Relaxed surfaces of BiPBeO5 (P21/c)

Miller indices refer to the conventional cell with roughly a = 4.8 Å, b = 7.5 Å, c = 9.8 Å, beta = 90.4°. A slab's termination, or an adsorbate's site, needn't be the most stable one. Unless it was free, the lattice is the bulk crystal's, which may come from another functional.

A (10-2) slab (12 Be, 12 Bi, 60 O and 12 P atoms), relaxed in r2SCAN:
96
Lattice="7.5845 0 0 0 13.8386 0 0 0 24.6812" pbc="T T F"
O 3.035 5.96 7.363
O 0.757 12.88 7.363
O 0.912 4.614 7.684
Be 4.527 6.214 7.676
O 2.881 11.533 7.684
Be 6.849 13.133 7.676
O 6.296 0.666 7.954
O 5.382 4.931 8.001
O 5.081 7.585 7.954
O 5.995 11.85 8.001
O 2.771 0.198 8.191
P 1.78 5.774 8.205
O 1.021 7.117 8.191
P 2.013 12.694 8.205
Bi 1.04 2.505 8.339
Bi 2.752 9.425 8.339
O 2.949 2.975 8.947
O 0.843 9.895 8.947
Bi 4.652 1.071 9.18
Bi 6.724 7.99 9.18
P 5.865 4.705 9.417
P 5.512 11.624 9.417
O 6.61 3.341 9.535
O 4.766 10.26 9.535
O 2.202 5.425 9.681
O 1.59 12.344 9.681
O 6.737 5.856 9.938
O 4.64 12.775 9.938
Be 3.136 4.105 10.008
Be 0.656 11.025 10.008
O 4.64 4.568 10.364
O 6.737 11.487 10.364
O 0.817 2.158 10.726
O 2.976 9.077 10.726
Be 6.941 2.793 11.124
Be 4.435 9.712 11.124
O 2.995 1.056 11.267
O 0.797 7.975 11.267
O 5.998 1.5 11.53
O 5.378 8.419 11.53
O 2.658 3.58 11.559
O 1.135 10.499 11.559
P 2.036 2.165 11.703
P 1.756 9.084 11.703
Bi 1.176 5.761 11.882
Bi 2.616 12.681 11.882
O 6.859 3.942 12.152
O 4.518 10.861 12.152
O 3.067 6.42 12.529
O 0.725 13.339 12.529
Bi 4.969 4.601 12.799
Bi 6.408 11.52 12.799
P 5.548 1.278 12.978
P 5.828 8.197 12.978
O 6.45 6.782 13.122
O 4.927 13.702 13.122
O 1.586 1.943 13.152
O 2.206 8.863 13.152
O 4.589 2.387 13.414
O 6.787 9.306 13.414
Be 0.643 0.65 13.557
Be 3.149 7.57 13.557
O 6.768 1.285 13.956
O 4.609 8.204 13.956
O 0.847 5.794 14.318
O 2.945 12.714 14.318
O 2.945 4.506 14.743
Be 6.929 6.257 14.673
O 0.848 11.425 14.743
Be 4.448 13.176 14.673
O 5.994 4.937 15
O 5.382 11.857 15
O 0.974 0.102 15.146
O 2.818 7.021 15.146
P 2.073 5.657 15.264
P 1.72 12.577 15.264
Bi 2.932 2.372 15.502
Bi 0.86 9.291 15.502
O 4.635 0.468 15.734
O 6.741 7.387 15.734
Bi 6.545 0.938 16.342
Bi 4.832 7.857 16.342
O 4.813 3.245 16.49
P 5.572 4.588 16.476
O 6.563 10.164 16.49
P 5.805 11.507 16.476
O 1.289 2.777 16.727
O 1.59 5.431 16.68
O 2.504 9.696 16.727
O 2.202 12.35 16.68
Be 0.735 4.148 17.005
O 4.704 5.748 16.997
Be 3.057 11.067 17.005
O 6.673 12.668 16.997
O 6.827 4.402 17.318
O 4.55 11.321 17.318

A (011) slab (8 Be, 8 Bi, 40 O and 8 P atoms), relaxed in r2SCAN:
64
Lattice="4.9448 0 0 0.2545 12.4979 0 0 0 26.9769" pbc="T T F"
O 3.543 7.899 7.513
O 1.439 9.362 7.491
Bi 5.153 11.105 8.12
O 1.15 0.562 8.209
P 2.559 8.697 8.302
O 1.148 4.661 8.744
O 2.769 2.37 8.854
Bi 4.927 6.322 9.081
O 3.309 9.841 9.083
Be 2.31 3.833 9.174
P 2.092 1.081 9.279
O 1.877 7.77 9.407
O 3.381 12.422 9.625
O 1.037 10.967 9.965
Be 2.595 10.908 10.071
O 3.243 4.543 10.28
O 1.398 1.373 10.655
Be 2.487 7.502 10.906
O 4.049 7.323 10.976
O 1.686 6.102 11.488
P 2.589 4.831 11.644
O 3.135 10.638 11.58
Bi 4.632 0.072 11.745
Be 2.179 2.087 11.937
O 1.783 8.549 11.956
O 3.713 1.952 12.073
O 1.709 3.646 12.084
P 2.333 9.841 12.615
O 3.678 5.105 12.696
Bi 4.959 7.189 12.985
O 1.191 10.695 13.144
O 1.402 1.189 13.228
O 3.288 9.326 13.749
O 3.754 12.318 13.833
Bi 4.676 3.327 13.992
O 1.012 5.411 14.28
P 2.358 0.675 14.362
O 2.982 6.869 14.893
O 0.977 8.563 14.904
O 2.908 1.966 15.021
Be 2.511 8.428 15.04
Bi 5.003 10.444 15.232
P 2.102 5.685 15.332
O 1.81 12.376 15.397
O 3.004 4.413 15.489
O 0.641 3.192 16.001
Be 2.203 3.014 16.071
O 3.292 9.143 16.322
O 1.448 5.973 16.697
Be 2.35 12.106 16.906
O 3.908 12.047 17.012
O 1.564 10.592 17.352
O 2.813 2.745 17.57
P 2.598 9.435 17.698
Be 2.38 6.683 17.802
O 1.381 0.675 17.894
Bi 4.708 4.194 17.896
O 1.922 8.146 18.123
O 3.542 5.855 18.233
P 2.131 1.819 18.674
O 3.54 9.953 18.768
Bi 4.737 11.908 18.857
O 3.251 1.154 19.485
O 1.147 2.617 19.464

A (10-1) slab (12 Be, 12 Bi, 60 O and 12 P atoms), relaxed in r2SCAN:
96
Lattice="7.5845 0 0 0 10.9851 0 0 0 28.5385" pbc="T T F"
O 0.836 7.556 7.439
Bi 0.957 5.392 7.474
O 3.014 8.825 7.625
O 5.401 7.722 7.922
O 2.825 5.532 8.118
Be 4.489 8.994 8.055
P 1.744 8.407 8.359
O 6.641 5.713 8.843
O 1.022 9.701 8.787
O 4.964 10.207 8.801
P 5.843 7.005 9.177
O 0.778 4.089 9.541
Be 3.088 6.208 9.482
Bi 2.765 0.634 9.612
O 2.974 2.878 9.638
O 2.108 7.55 9.612
O 4.596 6.563 9.985
O 6.703 7.923 10.082
Bi 6.708 10.242 10.053
O 5.91 3.34 10.188
Be 6.909 4.603 10.152
O 0.831 1.026 10.344
P 2.029 3.779 10.42
O 2.643 5.174 10.776
O 4.823 1.189 11.038
P 5.496 2.556 11.412
O 6.967 5.447 11.458
Be 0.664 1.785 11.699
O 1.609 3.107 11.741
O 2.979 10.619 11.725
Bi 0.817 7 11.758
O 0.72 9.517 11.853
O 6.758 2.13 12.229
O 4.553 3.374 12.31
Bi 4.632 5.874 12.334
Be 4.426 0.174 12.363
O 5.459 9.872 12.371
O 3.199 7.45 12.604
P 1.728 10.328 12.636
O 1.185 0.765 13.02
O 6.455 7.695 13.264
P 5.875 9.105 13.64
O 4.346 0.95 13.689
Be 3.176 8.282 13.899
O 2.167 9.574 13.893
Bi 2.983 2.54 13.96
O 3.084 5.075 14.086
O 0.822 6.197 14.051
O 4.614 8.796 14.487
O 6.876 9.918 14.453
Bi 6.775 1.468 14.578
O 5.959 5.419 14.645
Be 6.968 6.711 14.64
O 0.554 3.058 14.85
P 2.083 5.889 14.898
O 2.663 7.299 15.274
O 4.978 3.243 15.519
P 5.52 4.665 15.902
O 6.992 7.543 15.935
O 0.761 0.634 16.229
Be 0.634 3.834 16.175
O 1.667 5.121 16.167
Bi 0.84 9.119 16.205
O 2.965 1.878 16.309
O 4.512 5.476 16.686
O 5.401 0.901 16.798
Be 4.457 2.223 16.839
O 6.771 4.374 16.813
Bi 4.61 7.993 16.781
P 1.704 1.452 17.126
O 3.174 9.547 17.08
O 1.031 2.819 17.501
O 6.435 9.82 17.762
P 5.821 0.229 18.118
O 4.623 2.982 18.195
O 2.117 0.669 18.35
Be 3.117 10.39 18.386
Bi 2.915 4.752 18.486
O 2.911 7.071 18.457
O 0.804 8.431 18.553
O 6.767 1.13 18.901
Bi 6.557 3.374 18.927
O 5.9 7.443 18.926
O 4.571 10.904 18.997
Be 6.88 8.785 19.056
P 2.051 7.989 19.361
O 1.172 4.786 19.737
O 2.849 9.281 19.695
O 4.814 5.293 19.752
P 5.537 6.587 20.179
O 6.617 9.461 20.42
Be 0.697 5.999 20.484
O 1.608 7.272 20.617
O 6.806 6.168 20.913
O 4.628 7.438 21.1
Bi 4.749 9.601 21.064
